Relaxed structures from a DFT study of Ti on Si's site at the C core of the basal 30° Shockley partial in SiC (P63mc)

They can include metastable forms and reference structures, such as a clean host or a free molecule. Learned potentials proposed many of the starting structures, and made any amorphous part.

The defect in the dipole's cell (C448Si447Ti, charge -1, net moment 1 μB), relaxed in r2SCAN:
896
Lattice="19.1785 -20.1684 -0.681 18.2296 20.1684 0.7312 0 0 12.3107" pbc="T T T"
Si 11.809 0.281 0.05
Si 20.817 -2.199 0.129
C 15.387 -0.329 0.07
C 17.267 -17.957 0.196
Si 20.834 -17.332 0.203
C 20.897 -5.353 0.241
Si 19.104 -4.728 0.225
C 19.053 -2.834 0.152
C 24.432 -2.8 0.184
Si 15.48 -2.217 0.18
Si 26.208 -2.137 0.197
C 15.551 -15.435 0.288
C 20.885 -15.44 0.256
Si 19.113 -14.809 0.264
C 19.14 -12.913 0.293
C 24.499 -12.921 0.321
Si 15.584 -12.287 0.325
Si 20.925 -12.289 0.295
C 15.592 -10.403 0.323
C 20.932 -10.397 0.305
Si 17.368 -9.771 0.302
Si 22.714 -9.762 0.327
C 17.361 -7.878 0.282
C 22.706 -7.86 0.32
Si 15.579 -7.258 0.295
Si 20.918 -7.244 0.284
C 15.559 -5.374 0.264
Si 13.775 -4.748 0.301
Si 24.473 -4.696 0.279
C 13.73 -2.857 0.255
C 13.805 -12.904 0.364
C 10.257 -10.392 0.425
C 26.287 -10.4 0.391
Si 12.036 -9.772 0.373
C 12.033 -7.892 0.351
Si 10.254 -7.279 0.41
Si 26.284 -7.211 0.396
C 10.252 -5.409 0.416
C 26.28 -5.298 0.361
Si 10.23 -2.314 0.409
C 10.216 -0.494 0.361
Si 28.071 -9.766 0.457
C 28.066 -7.853 0.481
Si 8.478 -4.789 0.503
Si 29.894 -4.698 0.546
C 31.672 -5.349 0.6
C 8.479 -2.926 0.563
C 29.938 -2.801 0.606
C 3.217 -2.844 0.671
Si 5 -2.216 0.655
Si 31.752 -2.191 0.693
C 5.059 -0.322 0.765
C 31.877 -0.297 0.84
Si 3.318 0.314 0.786
Si 8.623 0.266 0.751
Si 35.417 0.321 0.842
Si 30.14 0.344 0.912
C 3.421 2.205 0.884
C 8.828 2.146 1.031
C 30.201 2.242 1.027
Si 7.043 2.8 0.962
Si 33.738 2.846 0.964
C 7.084 4.698 1.011
Si 5.301 5.342 0.975
Si 7.111 7.863 1.049
Si 28.479 2.971 1.143
Si 10.7 5.31 1.141
Si 32.017 5.375 1.07
C 10.693 7.224 1.137
C 28.49 4.826 1.163
Si 26.71 5.42 1.24
C 26.708 7.296 1.231
Si 12.474 7.858 1.213
Si 28.488 7.905 1.172
C 12.466 9.759 1.221
Si 24.926 10.4 1.226
C 24.928 12.279 1.221
C 24.999 2.252 1.315
C 12.5 4.688 1.264
C 23.183 4.752 1.321
Si 16.077 5.349 1.328
Si 21.405 5.373 1.342
C 16.054 7.247 1.286
C 21.384 7.264 1.31
Si 17.828 7.876 1.305
Si 23.154 7.897 1.284
C 17.818 9.766 1.294
C 23.149 9.775 1.266
Si 14.249 10.392 1.265
Si 19.597 10.399 1.294
C 14.253 12.293 1.285
C 19.602 12.292 1.301
Si 12.472 12.924 1.252
Si 17.827 12.916 1.311
Si 23.159 12.91 1.27
C 17.851 14.805 1.343
C 23.173 14.791 1.302
Si 16.08 15.439 1.342
Si 21.411 15.433 1.34
Si 25.074 0.352 1.436
C 14.344 2.191 1.42
C 19.709 2.216 1.425
Si 12.521 2.784 1.352
Si 17.919 2.836 1.423
Si 23.224 2.865 1.37
C 17.867 4.726 1.357
C 16.129 17.334 1.404
Si 17.92 17.964 1.422
C 23.344 -0.298 1.524
Si 19.806 0.32 1.529
C 17.996 19.859 1.501
C 18.06 -0.322 1.564
Si 14.46 0.295 1.592
C 19.926 -17.958 1.727
Si 18.164 -17.328 1.744
C 16.393 -2.846 1.719
C 21.731 -2.823 1.691
Si 18.148 -2.21 1.677
Si 23.501 -2.182 1.687
C 12.697 -0.354 1.684
C 18.213 -15.438 1.798
Si 16.445 -14.805 1.826
Si 21.79 -14.813 1.805
C 21.817 -12.914 1.833
Si 18.251 -12.289 1.836
C 18.26 -10.402 1.84
Si 20.038 -9.768 1.84
C 14.697 -7.885 1.844
C 20.03 -7.872 1.825
Si 18.247 -7.252 1.814
C 18.225 -5.365 1.776
C 23.582 -5.334 1.82
Si 16.439 -4.738 1.785
Si 21.782 -4.718 1.773
C 27.206 -2.721 1.817
Si 12.831 -2.236 1.799
C 16.47 -12.913 1.855
Si 12.923 -12.275 1.913
Si 23.606 -12.293 1.857
C 12.928 -10.399 1.904
C 23.609 -10.394 1.874
Si 14.703 -9.773 1.865
Si 25.394 -9.759 1.919
C 25.387 -7.846 1.924
Si 12.916 -7.27 1.878
Si 23.597 -7.23 1.863
C 12.902 -5.391 1.86
Si 11.122 -4.775 1.948
Si 27.19 -4.654 1.906
Si 9.364 -9.774 1.972
C 9.362 -7.901 1.956
Si 7.587 -7.279 2.022
Si 28.965 -7.223 2.038
C 7.593 -5.409 2.048
C 11.09 -2.882 1.971
C 28.975 -5.316 2.054
Si 5.836 -4.75 2.109
Si 7.648 -2.25 2.134
Si 29.05 -2.159 2.146
Si 32.58 -4.722 2.163
C 5.864 -2.858 2.173
C 32.629 -2.824 2.231
Si 2.345 -2.208 2.221
Si 34.429 -2.201 2.27
C 7.746 -0.356 2.279
C 2.409 -0.313 2.303
Si 0.661 0.319 2.323
Si 5.987 0.291 2.314
Si 27.634 0.55 2.348
C 34.515 -0.305 2.369
Si 32.759 0.33 2.405
Si 4.337 2.824 2.444
C 29.273 -0.293 2.457
C 6.11 2.183 2.466
C 32.843 2.22 2.499
C 4.389 4.718 2.498
Si 9.774 2.733 2.64
Si 31.091 2.861 2.568
C 9.793 4.656 2.644
C 31.124 4.75 2.615
Si 8.001 5.312 2.573
C 8.008 7.227 2.594
C 27.62 2.368 2.706
Si 29.369 5.418 2.694
C 29.376 7.294 2.702
Si 9.794 7.853 2.663
C 9.787 9.76 2.687
Si 25.852 2.918 2.825
C 25.827 4.79 2.798
Si 13.396 5.329 2.802
Si 24.054 5.397 2.844
C 13.377 7.234 2.765
C 24.043 7.281 2.821
Si 15.155 7.867 2.813
Si 20.494 7.884 2.846
Si 25.817 7.903 2.777
C 15.145 9.761 2.809
C 20.486 9.77 2.831
C 25.815 9.775 2.758
Si 11.569 10.395 2.75
Si 16.926 10.395 2.831
Si 22.262 10.402 2.81
C 11.569 12.303 2.776
C 16.931 12.292 2.845
C 22.266 12.289 2.811
Si 15.152 12.916 2.834
Si 20.495 12.915 2.841
C 11.605 2.135 2.893
C 22.359 2.23 2.928
Si 15.241 2.823 2.945
Si 20.579 2.847 2.949
C 15.194 4.715 2.868
C 20.529 4.736 2.892
Si 18.747 5.361 2.888
C 18.722 7.256 2.85
C 15.176 14.808 2.865
C 20.514 14.801 2.873
Si 18.748 15.436 2.891
C 26.054 -0.247 2.99
Si 22.448 0.335 3.043
C 17.044 2.207 2.972
C 18.79 17.33 2.95
C 15.419 -0.335 3.121
C 20.704 -0.312 3.086
Si 17.157 0.31 3.082
C 19.053 -2.835 3.23
Si 15.497 -2.223 3.248
Si 20.815 -2.199 3.208
C 17.266 -17.956 3.274
Si 20.832 -17.332 3.28
C 20.884 -15.44 3.334
Si 19.112 -14.808 3.342
C 15.568 -5.38 3.34
C 20.897 -5.354 3.319
Si 19.105 -4.729 3.303
C 13.754 -2.873 3.32
C 24.448 -2.787 3.261
Si 26.235 -2.118 3.281
Si 11.788 0.244 3.267
C 15.551 -15.434 3.365
C 13.806 -12.905 3.441
C 19.139 -12.913 3.371
C 24.499 -12.922 3.399
Si 15.585 -12.289 3.401
Si 20.925 -12.29 3.373
C 15.593 -10.406 3.399
C 20.932 -10.398 3.383
Si 12.037 -9.777 3.449
Si 17.369 -9.773 3.379
Si 22.714 -9.763 3.406
C 12.034 -7.899 3.429
C 17.364 -7.881 3.359
C 22.705 -7.862 3.398
Si 15.584 -7.263 3.372
Si 20.918 -7.244 3.362
C 26.282 -5.298 3.437
Si 13.786 -4.761 3.375
Si 24.479 -4.689 3.356
C 10.256 -10.393 3.502
C 26.288 -10.401 3.468
Si 28.07 -9.766 3.534
Si 10.251 -7.294 3.483
Si 26.285 -7.211 3.472
C 10.246 -5.432 3.489
C 28.066 -7.853 3.558
Si 8.476 -4.795 3.583
Si 29.893 -4.699 3.629
C 8.472 -2.924 3.647
Si 10.232 -2.327 3.591
C 31.671 -5.349 3.678
C 3.21 -2.846 3.744
C 29.934 -2.803 3.696
Si 4.99 -2.22 3.73
Si 31.747 -2.187 3.778
C 5.05 -0.327 3.818
C 31.858 -0.293 3.936
Si 3.31 0.312 3.851
Si 8.58 0.259 3.867
Si 35.417 0.322 3.92
Si 30.1 0.352 4.008
C 3.418 2.204 3.961
Si 7.033 2.8 4.043
Si 33.738 2.846 4.042
C 10.216 -0.515 4.146
C 8.812 2.139 4.11
C 30.204 2.24 4.111
C 7.081 4.696 4.089
Si 5.3 5.342 4.053
Si 32.017 5.374 4.148
Si 7.112 7.86 4.127
Si 28.474 2.927 4.23
C 28.485 4.802 4.245
Si 10.7 5.296 4.21
C 10.692 7.215 4.21
Si 28.487 7.905 4.249
C 12.506 4.689 4.332
Si 26.712 5.414 4.319
C 26.709 7.293 4.309
Si 12.474 7.854 4.288
C 12.465 9.757 4.298
C 23.149 9.774 4.343
Si 14.249 10.391 4.342
Si 24.926 10.397 4.304
C 24.926 12.276 4.299
Si 12.472 12.924 4.329
Si 23.157 12.908 4.346
C 24.999 2.261 4.39
Si 12.537 2.791 4.42
Si 23.225 2.866 4.446
C 17.868 4.726 4.435
C 23.182 4.753 4.399
Si 16.079 5.349 4.404
Si 21.404 5.373 4.419
C 16.054 7.247 4.363
C 21.384 7.264 4.387
Si 17.828 7.876 4.383
Si 23.153 7.896 4.361
C 17.818 9.766 4.372
Si 19.597 10.399 4.371
C 14.253 12.292 4.363
C 19.602 12.291 4.379
Si 17.827 12.915 4.388
C 17.85 14.804 4.42
C 23.17 14.789 4.376
Si 16.08 15.438 4.42
Si 21.407 15.431 4.416
Si 25.113 0.369 4.497
C 14.363 2.191 4.489
C 19.71 2.216 4.503
Si 17.921 2.836 4.5
C 16.128 17.333 4.481
Si 17.918 17.964 4.499
C 18.058 -0.321 4.644
C 23.364 -0.289 4.585
Si 14.542 0.294 4.646
Si 19.805 0.32 4.608
C 17.992 19.859 4.579
C 12.852 -0.371 4.721
C 19.927 -17.959 4.806
Si 18.164 -17.329 4.822
C 16.395 -2.846 4.798
C 21.734 -2.82 4.767
Si 18.149 -2.209 4.756
Si 23.505 -2.174 4.76
C 18.213 -15.439 4.876
Si 16.445 -14.805 4.905
Si 21.79 -14.812 4.883
C 16.469 -12.913 4.934
C 21.817 -12.913 4.911
Si 18.251 -12.29 4.915
Si 23.607 -12.295 4.936
C 18.259 -10.402 4.918
Si 14.708 -9.779 4.943
Si 20.039 -9.768 4.918
C 14.708 -7.898 4.921
C 20.031 -7.872 4.903
Si 18.247 -7.253 4.893
Si 23.598 -7.23 4.939
C 12.932 -5.427 4.935
C 18.226 -5.366 4.854
C 23.583 -5.334 4.894
Si 16.441 -4.739 4.863
Si 21.784 -4.716 4.85
C 27.197 -2.731 4.898
Si 12.877 -2.267 4.864
Si 12.924 -12.276 4.99
C 12.929 -10.401 4.982
C 23.61 -10.396 4.952
Si 25.394 -9.76 4.997
C 9.362 -7.904 5.036
C 25.388 -7.846 5.001
Si 12.931 -7.291 4.955
Si 11.155 -4.846 5.009
Si 27.188 -4.657 4.984
C 11.173 -3.019 5.006
Si 9.364 -9.777 5.051
Si 7.587 -7.282 5.099
Si 28.965 -7.225 5.116
C 7.587 -5.414 5.123
C 28.972 -5.32 5.133
Si 5.828 -4.758 5.186
Si 32.582 -4.723 5.24
C 5.839 -2.873 5.248
Si 7.604 -2.253 5.201
Si 29.021 -2.148 5.225
C 32.634 -2.827 5.307
Si 2.344 -2.208 5.299
Si 34.431 -2.201 5.347
C 7.608 -0.362 5.299
C 2.411 -0.313 5.378
C 34.523 -0.306 5.446
Si 0.661 0.318 5.4
Si 5.921 0.295 5.386
C 29.16 -0.262 5.518
Si 32.772 0.331 5.475
C 6.098 2.184 5.544
Si 4.333 2.828 5.524
C 32.846 2.221 5.576
Si 31.095 2.863 5.642
C 4.387 4.72 5.576
Si 8.005 5.306 5.65
Si 9.801 2.727 5.71
C 9.8 4.65 5.717
C 31.126 4.751 5.693
C 8.01 7.222 5.671
Si 9.794 7.851 5.738
C 27.591 2.372 5.779
Si 29.371 5.42 5.764
C 13.377 7.234 5.841
C 29.377 7.295 5.777
C 9.787 9.759 5.763
C 25.814 9.774 5.835
Si 11.57 10.394 5.827
C 10.25 -0.528 5.901
Si 25.837 2.928 5.9
C 15.195 4.716 5.945
C 25.821 4.797 5.877
Si 13.398 5.33 5.878
Si 24.05 5.4 5.922
C 18.722 7.255 5.929
C 24.041 7.282 5.899
Si 15.155 7.867 5.89
Si 20.494 7.884 5.924
Si 25.817 7.902 5.854
C 15.145 9.761 5.887
C 20.486 9.769 5.908
Si 16.926 10.395 5.909
Si 22.262 10.401 5.887
C 11.569 12.302 5.854
C 16.931 12.291 5.923
C 22.266 12.288 5.889
Si 15.153 12.915 5.911
Si 20.495 12.915 5.918
C 15.178 14.807 5.943
C 25.947 -0.285 6.047
C 11.647 2.152 5.952
C 22.362 2.23 6.006
Si 15.245 2.824 6.021
Si 20.58 2.847 6.028
C 20.53 4.735 5.97
Si 18.747 5.36 5.967
C 20.514 14.8 5.95
Si 18.747 15.436 5.969
C 18.789 17.33 6.027
Si 22.458 0.335 6.113
Si 27.589 0.554 6.143
C 17.046 2.207 6.05
C 15.428 -0.332 6.213
C 20.71 -0.311 6.164
Si 11.883 0.257 6.176
Si 17.162 0.311 6.17
C 19.054 -2.834 6.309
C 24.431 -2.8 6.34
Si 15.501 -2.221 6.332
Si 20.818 -2.199 6.286
C 17.266 -17.957 6.353
Si 20.833 -17.332 6.36
C 15.551 -15.435 6.444
C 20.885 -15.441 6.411
Si 19.113 -14.809 6.42
C 19.14 -12.913 6.449
C 17.365 -7.881 6.438
Si 20.918 -7.244 6.44
C 15.569 -5.38 6.419
C 20.898 -5.353 6.396
Si 19.105 -4.728 6.381
Si 24.472 -4.696 6.434
C 13.76 -2.873 6.407
Si 26.207 -2.137 6.353
C 13.805 -12.905 6.52
C 24.503 -12.928 6.476
Si 15.584 -12.289 6.481
Si 20.926 -12.29 6.451
C 15.593 -10.407 6.479
C 20.932 -10.398 6.461
C 26.288 -10.402 6.545
Si 12.037 -9.778 6.529
Si 17.37 -9.773 6.458
Si 22.714 -9.763 6.483
C 12.036 -7.901 6.507
C 22.706 -7.861 6.475
Si 15.585 -7.263 6.45
C 26.28 -5.299 6.516
Si 13.788 -4.762 6.454
Si 10.261 -2.336 6.484
C 10.257 -10.394 6.582
Si 28.071 -9.767 6.612
C 28.066 -7.854 6.636
Si 10.252 -7.297 6.565
Si 26.284 -7.211 6.551
C 10.25 -5.438 6.562
Si 8.483 -4.796 6.646
Si 29.894 -4.698 6.702
C 8.494 -2.928 6.681
C 31.672 -5.349 6.755
C 3.207 -2.848 6.823
C 29.938 -2.801 6.762
Si 4.985 -2.224 6.81
Si 31.752 -2.191 6.849
Si 8.658 0.21 6.767
C 5.029 -0.33 6.902
Si 3.303 0.312 6.936
C 31.877 -0.297 6.996
Si 35.417 0.321 7
C 3.42 2.204 7.042
Si 30.141 0.344 7.068
Si 7.058 2.774 7.115
Si 33.738 2.845 7.12
Si 5.307 5.333 7.13
C 8.853 2.096 7.176
C 30.201 2.242 7.183
C 7.094 4.68 7.165
Si 32.016 5.374 7.226
Si 7.114 7.859 7.204
Si 28.479 2.971 7.298
C 28.49 4.826 7.319
Si 10.704 5.302 7.284
C 10.693 7.219 7.285
Si 28.487 7.903 7.328
C 12.508 4.696 7.409
Si 26.709 5.42 7.396
C 16.053 7.247 7.441
C 26.708 7.295 7.387
Si 12.475 7.855 7.365
Si 23.153 7.896 7.44
C 12.466 9.757 7.375
C 17.818 9.766 7.45
C 23.149 9.774 7.422
Si 14.249 10.391 7.42
Si 19.597 10.399 7.449
Si 24.926 10.398 7.383
C 14.253 12.292 7.44
C 24.927 12.277 7.378
Si 12.472 12.924 7.407
Si 23.157 12.906 7.425
C 24.999 2.252 7.471
Si 12.544 2.799 7.495
Si 23.224 2.865 7.527
C 17.867 4.726 7.513
C 23.183 4.752 7.477
Si 16.077 5.35 7.483
Si 21.404 5.372 7.498
C 21.384 7.264 7.465
Si 17.828 7.876 7.461
C 19.602 12.292 7.457
Si 17.827 12.915 7.466
C 17.85 14.804 7.499
C 23.168 14.784 7.455
Si 16.08 15.439 7.498
Si 21.407 15.429 7.494
Si 25.073 0.352 7.592
C 14.362 2.194 7.564
C 19.71 2.216 7.582
Si 17.92 2.836 7.579
C 16.128 17.334 7.56
Si 17.919 17.964 7.578
C 18.06 -0.32 7.727
C 23.344 -0.297 7.681
Si 14.496 0.298 7.715
Si 19.807 0.32 7.688
C 17.995 19.859 7.66
C 21.731 -2.822 7.848
Si 18.149 -2.209 7.836
Si 23.5 -2.182 7.844
C 12.758 -0.353 7.765
C 19.928 -17.959 7.884
Si 18.166 -17.329 7.9
C 18.226 -5.365 7.932
Si 16.44 -4.737 7.942
Si 21.782 -4.718 7.93
C 16.394 -2.845 7.88
Si 12.842 -2.241 7.929
C 18.214 -15.439 7.953
Si 16.446 -14.805 7.982
Si 21.794 -14.817 7.959
C 16.47 -12.913 8.012
C 21.819 -12.916 7.988
Si 18.252 -12.29 7.993
Si 23.607 -12.295 8.012
C 18.26 -10.402 7.997
C 23.61 -10.396 8.028
Si 14.704 -9.774 8.021
Si 20.039 -9.768 7.996
C 14.7 -7.888 7.998
C 20.031 -7.872 7.981
Si 12.92 -7.274 8.033
Si 18.247 -7.252 7.971
Si 23.597 -7.23 8.019
C 12.91 -5.398 8.011
C 23.582 -5.334 7.975
C 11.108 -2.91 8.047
C 27.206 -2.721 7.973
Si 12.924 -12.275 8.07
C 12.928 -10.4 8.061
Si 9.364 -9.774 8.13
Si 25.394 -9.76 8.074
C 9.363 -7.901 8.116
C 25.387 -7.847 8.079
Si 11.131 -4.786 8.072
Si 27.19 -4.654 8.061
Si 7.589 -7.275 8.177
Si 28.965 -7.223 8.193
C 7.595 -5.404 8.199
C 28.975 -5.317 8.209
Si 7.635 -2.273 8.242
C 7.686 -0.436 8.225
Si 5.831 -4.758 8.261
Si 32.58 -4.722 8.319
C 5.852 -2.879 8.317
Si 29.05 -2.159 8.302
C 32.63 -2.825 8.387
Si 2.347 -2.209 8.378
Si 34.429 -2.201 8.426
Si 5.996 0.272 8.428
C 2.415 -0.315 8.462
C 34.516 -0.306 8.526
Si 0.665 0.318 8.481
Si 27.634 0.55 8.504
C 29.273 -0.293 8.612
Si 32.76 0.33 8.561
C 6.131 2.168 8.622
Si 4.351 2.815 8.6
C 32.843 2.219 8.655
Si 31.091 2.861 8.724
C 4.395 4.712 8.653
Si 8.007 5.307 8.727
C 8.009 7.224 8.748
Si 9.813 2.733 8.8
C 9.803 4.661 8.787
C 31.124 4.749 8.771
Si 9.794 7.851 8.815
C 9.787 9.759 8.84
C 27.619 2.368 8.861
Si 29.369 5.418 8.85
C 13.376 7.235 8.92
C 29.376 7.294 8.859
Si 25.817 7.903 8.932
C 25.815 9.775 8.914
Si 11.57 10.394 8.905
C 11.569 12.302 8.931
C 11.653 2.167 9.028
Si 25.852 2.918 8.98
C 15.193 4.716 9.023
C 20.528 4.736 9.048
C 25.827 4.79 8.954
Si 13.395 5.332 8.958
Si 18.745 5.36 9.045
Si 24.054 5.397 9
C 18.721 7.255 9.007
C 24.043 7.281 8.976
Si 15.154 7.867 8.969
Si 20.493 7.884 9.002
C 15.145 9.761 8.965
C 20.486 9.769 8.986
Si 16.926 10.395 8.986
Si 22.262 10.402 8.966
C 16.931 12.292 9
C 22.266 12.288 8.968
Si 15.153 12.916 8.989
Si 20.495 12.915 8.997
C 15.177 14.808 9.021
C 20.515 14.8 9.029
Si 18.749 15.436 9.047
C 26.054 -0.247 9.146
C 17.042 2.207 9.128
C 22.358 2.23 9.085
Si 15.241 2.823 9.102
Si 20.577 2.847 9.107
C 18.791 17.329 9.107
C 20.701 -0.311 9.246
Si 17.145 0.311 9.243
Si 22.446 0.335 9.2
C 15.397 -0.329 9.284
Si 11.859 0.276 9.286
C 17.267 -17.957 9.429
Si 20.839 -17.335 9.435
C 19.051 -2.834 9.39
C 24.448 -2.787 9.416
Si 15.483 -2.218 9.406
Si 20.814 -2.199 9.366
Si 26.235 -2.118 9.436
C 15.551 -15.434 9.52
C 20.888 -15.443 9.488
Si 19.114 -14.81 9.497
C 19.141 -12.914 9.526
Si 20.926 -12.291 9.528
C 20.932 -10.398 9.538
Si 17.368 -9.771 9.535
C 17.361 -7.879 9.515
Si 15.581 -7.258 9.528
Si 20.918 -7.244 9.518
C 15.561 -5.374 9.496
C 20.896 -5.353 9.475
Si 13.777 -4.75 9.531
Si 19.103 -4.728 9.46
Si 24.479 -4.69 9.511
C 13.734 -2.859 9.478
C 10.308 -0.527 9.52
C 13.806 -12.904 9.597
C 24.499 -12.921 9.554
Si 15.585 -12.288 9.558
C 15.592 -10.404 9.556
C 26.288 -10.4 9.622
Si 12.036 -9.772 9.606
Si 22.714 -9.763 9.56
C 12.033 -7.892 9.584
C 22.705 -7.862 9.553
Si 10.253 -7.277 9.639
Si 26.285 -7.211 9.627
C 10.251 -5.407 9.638
C 26.282 -5.298 9.592
Si 10.244 -2.309 9.633
C 10.257 -10.391 9.66
Si 28.071 -9.767 9.689
C 28.067 -7.853 9.713
Si 8.477 -4.775 9.734
C 31.671 -5.349 9.834
Si 29.893 -4.7 9.784
C 8.472 -2.899 9.785
C 3.219 -2.845 9.9
C 29.934 -2.803 9.851
Si 5.006 -2.225 9.882
Si 31.747 -2.187 9.933
Ti 8.659 0.236 9.933
C 5.086 -0.331 9.97
Si 3.334 0.308 10.007
C 31.857 -0.293 10.092
Si 35.42 0.321 10.076
C 3.429 2.2 10.116
Si 30.1 0.352 10.163
Si 7.062 2.802 10.205
Si 33.738 2.846 10.197
C 7.082 4.704 10.244
Si 5.303 5.343 10.208
C 30.203 2.24 10.267
C 8.867 2.25 10.304
Si 32.018 5.375 10.303
Si 7.112 7.861 10.281
Si 28.474 2.928 10.385
C 28.486 4.802 10.401
Si 10.7 5.303 10.368
C 10.692 7.22 10.365
Si 12.474 7.855 10.444
Si 28.487 7.907 10.405
C 24.999 2.261 10.545
C 12.505 4.697 10.491
Si 26.712 5.415 10.474
C 16.052 7.247 10.519
C 21.384 7.265 10.543
C 26.709 7.294 10.465
Si 17.827 7.876 10.539
Si 23.154 7.897 10.517
C 12.466 9.757 10.453
C 17.818 9.765 10.527
C 23.15 9.775 10.499
Si 14.249 10.391 10.498
Si 19.596 10.399 10.527
Si 24.927 10.4 10.46
C 14.253 12.292 10.518
C 19.602 12.292 10.535
C 24.929 12.28 10.455
Si 12.472 12.924 10.485
Si 17.828 12.915 10.544
Si 23.158 12.908 10.503
C 23.172 14.786 10.534
C 14.358 2.196 10.648
Si 12.537 2.8 10.577
Si 23.224 2.866 10.601
C 17.865 4.726 10.592
C 23.182 4.753 10.554
Si 16.075 5.348 10.562
Si 21.404 5.373 10.575
C 17.851 14.804 10.577
Si 16.081 15.438 10.575
Si 21.411 15.431 10.572
C 16.13 17.334 10.637
C 23.364 -0.289 10.741
Si 25.113 0.37 10.653
C 19.706 2.215 10.66
Si 17.915 2.835 10.659
Si 17.921 17.964 10.656
C 17.997 19.859 10.737
C 18.044 -0.32 10.805
Si 14.496 0.299 10.812
Si 19.797 0.32 10.766
C 21.735 -2.82 10.922
Si 18.14 -2.209 10.913
Si 23.505 -2.174 10.916
C 12.777 -0.345 10.88
C 19.931 -17.96 10.96
Si 18.167 -17.33 10.977
C 18.214 -15.44 11.031
Si 21.791 -14.813 11.038
Si 18.245 -7.251 11.048
C 18.221 -5.363 11.01
C 23.583 -5.334 11.049
Si 16.433 -4.735 11.02
Si 21.784 -4.716 11.006
C 16.381 -2.841 10.957
Si 12.838 -2.233 11.019
Si 16.446 -14.805 11.06
C 16.47 -12.912 11.089
C 21.817 -12.913 11.066
Si 12.924 -12.273 11.146
Si 18.251 -12.289 11.07
Si 23.606 -12.292 11.09
C 12.928 -10.397 11.137
C 18.259 -10.401 11.074
C 23.61 -10.394 11.107
Si 14.704 -9.773 11.098
Si 20.038 -9.768 11.073
C 14.7 -7.888 11.076
C 20.029 -7.871 11.058
Si 12.922 -7.272 11.111
Si 23.598 -7.23 11.094
C 12.913 -5.4 11.091
Si 27.188 -4.658 11.139
C 27.197 -2.731 11.054
Si 9.366 -9.768 11.206
Si 25.394 -9.759 11.152
C 9.365 -7.89 11.192
C 25.388 -7.846 11.156
Si 11.137 -4.791 11.166
C 11.119 -2.935 11.165
Si 7.589 -7.274 11.254
Si 28.965 -7.224 11.271
C 7.593 -5.404 11.279
C 28.972 -5.32 11.288
Si 5.833 -4.753 11.341
Si 32.582 -4.723 11.395
C 5.852 -2.869 11.405
Si 7.626 -2.247 11.38
Si 29.021 -2.148 11.38
C 32.635 -2.827 11.462
Si 2.354 -2.208 11.455
Si 34.432 -2.201 11.502
C 2.429 -0.313 11.535
Si 5.963 0.294 11.549
C 7.641 -0.399 11.592
C 34.523 -0.306 11.6
Si 0.672 0.317 11.556
Si 32.772 0.331 11.63
C 29.16 -0.262 11.673
C 6.109 2.188 11.7
C 32.846 2.221 11.731
Si 4.341 2.827 11.677
C 4.389 4.721 11.73
Si 31.095 2.864 11.798
C 31.126 4.751 11.848
Si 8.005 5.317 11.807
C 8.008 7.231 11.827
C 27.591 2.372 11.934
Si 9.795 2.767 11.878
C 9.803 4.682 11.891
Si 29.371 5.421 11.919
C 29.377 7.296 11.933
Si 9.794 7.852 11.896
C 9.787 9.76 11.919
C 25.822 4.797 12.033
Si 13.392 5.328 12.04
C 13.375 7.234 12
Si 15.153 7.866 12.047
Si 25.818 7.905 12.009
C 15.144 9.76 12.043
C 25.817 9.778 11.991
Si 11.57 10.394 11.983
Si 22.262 10.402 12.043
C 11.569 12.303 12.009
C 22.267 12.289 12.046
C 11.628 2.17 12.111
Si 25.837 2.929 12.055
C 15.19 4.715 12.104
C 20.53 4.736 12.125
Si 18.746 5.361 12.122
Si 24.051 5.401 12.077
C 18.722 7.255 12.084
C 24.042 7.284 12.054
Si 20.494 7.884 12.08
C 20.486 9.77 12.064
Si 16.925 10.394 12.064
C 16.931 12.291 12.078
Si 15.153 12.916 12.067
Si 20.496 12.916 12.074
C 15.178 14.808 12.098
C 20.516 14.802 12.107
Si 18.75 15.437 12.125
C 25.948 -0.285 12.202
C 17.037 2.207 12.21
C 22.362 2.23 12.161
Si 15.234 2.822 12.183
Si 20.579 2.847 12.183
C 18.795 17.331 12.184
C 20.709 -0.311 12.317
Si 17.138 0.311 12.331
Si 22.458 0.335 12.267
Si 27.589 0.554 12.298
